Relaxed crystal structures

AlSeI (Pca21), relaxed in HSE06+D3:
{"group": "Pca2_1", "cell": {"a": 6.663, "b": 8.944, "c": 6.291}, "sites": [["Al", "4a", 0.0854, 0.1154, 0], ["Se", "4a", 0.0693, 0.1134, 0.3851], ["I", "4a", 0.0518, 0.644, 0.3783]]}

AlOBr (Pca21), relaxed in HSE06+D3:
{"group": "Pca2_1", "cell": {"a": 5.542, "b": 8.614, "c": 4.93}, "sites": [["Al", "4a", 0.0912, 0.0916, 0], ["O", "4a", 0.1274, 0.0357, 0.346], ["Br", "4a", 0.0053, 0.6664, 0.3885]]}

SbOF (Pca21), relaxed in HSE06+D3:
{"group": "Pca2_1", "cell": {"a": 6.373, "b": 5.929, "c": 4.985}, "sites": [["Sb", "4a", 0.0209, 0.2124, 0], ["O", "4a", 0.0922, 0.0717, 0.3552], ["F", "4a", 0.2441, 0.6771, 0.6636]]}

ScOF (Pca21), relaxed in HSE06+D3:
{"group": "Pca2_1", "cell": {"a": 5.726, "b": 4.849, "c": 5.251}, "sites": [["Sc", "4a", 0.0808, 0.212, 0], ["O", "4a", 0.1469, 0.0265, 0.3278], ["F", "4a", 0.1337, 0.4805, 0.67]]}

BeBr2 (Pmc21), relaxed in HSE06+D3:
{"group": "Pmc2_1", "cell": {"a": 3.521, "b": 6.702, "c": 5.978}, "sites": [["Be", "2a", 0, 0.1509, 0], ["Br", "2a", 0, 0.148, 0.3656], ["Br", "2b", 0.5, 0.3206, 0.8904]]}

BeBrCl (Cmc21), relaxed in HSE06+D3:
{"group": "Cmc2_1", "cell": {"a": 3.472, "b": 13.455, "c": 5.615}, "sites": [["Be", "4a", 0, 0.0736, 0], ["Br", "4a", 0, 0.3385, 0.3918], ["Cl", "4a", 0, 0.0631, 0.3597]]}

BeIBr (Cmc21), relaxed in HSE06+D3:
{"group": "Cmc2_1", "cell": {"a": 3.797, "b": 14.455, "c": 5.988}, "sites": [["Be", "4a", 0, 0.0729, 0], ["I", "4a", 0, 0.3361, 0.387], ["Br", "4a", 0, 0.0651, 0.3642]]}

ZnBrCl (Cmc21), relaxed in HSE06+D3:
{"group": "Cmc2_1", "cell": {"a": 3.812, "b": 14.179, "c": 5.993}, "sites": [["Zn", "4a", 0, 0.0819, 0], ["Br", "4a", 0, 0.3279, 0.3785], ["Cl", "4a", 0, 0.0703, 0.381]]}

BeBr2 (Pca21), relaxed in HSE06+D3:
{"group": "Pca2_1", "cell": {"a": 6.252, "b": 7.851, "c": 5.958}, "sites": [["Be", "4a", 0.075, 0.1321, 0], ["Br", "4a", 0.0783, 0.1129, 0.3859], ["Br", "4a", 0.0536, 0.6502, 0.3959]]}

AlSeCl (Pca21), relaxed in r2SCAN+rVV10:
{"group": "Pca2_1", "cell": {"a": 6.568, "b": 7.551, "c": 6.249}, "sites": [["Al", "4a", 0.0766, 0.1343, 0], ["Se", "4a", 0.0712, 0.1437, 0.3886], ["Cl", "4a", 0.0701, 0.637, 0.3884]]}

AlSeBr (Pca21), relaxed in HSE06+D3:
{"group": "Pca2_1", "cell": {"a": 6.596, "b": 7.956, "c": 6.236}, "sites": [["Al", "4a", 0.0798, 0.1263, 0], ["Se", "4a", 0.0706, 0.1345, 0.3882], ["Br", "4a", 0.0678, 0.6371, 0.3828]]}

AlSeBr (Pnnm), relaxed in HSE06+D3:
{"group": "Pnnm", "cell": {"a": 5.543, "b": 15.663, "c": 3.786}, "sites": [["Al", "4g", 0.4672, 0.3103, 0], ["Se", "4g", 0.2372, 0.1797, 0], ["Br", "4g", 0.2324, 0.427, 0]]}

AlSeBr (Pnma), relaxed in HSE06+D3:
{"group": "Pnma", "cell": {"a": 15.58, "b": 3.81, "c": 5.417}, "sites": [["Al", "4c", 0.3138, 0.25, 0.4613], ["Se", "4c", 0.181, 0.25, 0.2354], ["Br", "4c", 0.4336, 0.25, 0.2318]]}
